Relaxed structures: Cmcm BaPd(010) on Fm-3m PtIn2(110)

3 cells of BaPd(010) on 2 of PtIn2(110), with [001] along [1-10]; the film is strained by −2.1% and −3.1% in the plane and +3.8% along its normal. The learned potential PET-MAD placed the film on the substrate, for up to three pairs of terminations. DFT then relaxed up to 6 Å on each side of the interface, with the rest of the substrate held and the rest of the film rigid, and the same atoms of each slab alone.

The strained slab of Cmcm BaPd(010) alone (12 Ba and 12 Pd atoms), relaxed in r2SCAN+rVV10:
24
Lattice="4.5161 0 0 0 12.7735 0 0 0 23.04" pbc="T T F"
Ba 4.501 3.199 6.758
Ba 4.503 7.461 6.755
Ba 4.501 11.718 6.76
Pd 2.232 1.071 7.728
Pd 2.235 5.327 7.739
Pd 2.236 9.586 7.74
Pd 4.496 1.073 9.341
Pd 4.496 5.332 9.332
Pd 4.496 9.587 9.339
Ba 2.246 3.199 10.175
Ba 2.245 7.458 10.177
Ba 2.248 11.721 10.175
Ba 4.503 1.068 12.861
Ba 4.503 5.325 12.861
Ba 4.503 9.583 12.861
Pd 2.247 3.202 13.711
Pd 2.247 7.46 13.711
Pd 2.247 11.718 13.711
Pd 4.506 3.193 15.306
Pd 4.506 7.451 15.306
Pd 4.506 11.709 15.306
Ba 2.251 1.068 16.285
Ba 2.251 5.326 16.285
Ba 2.251 9.584 16.285
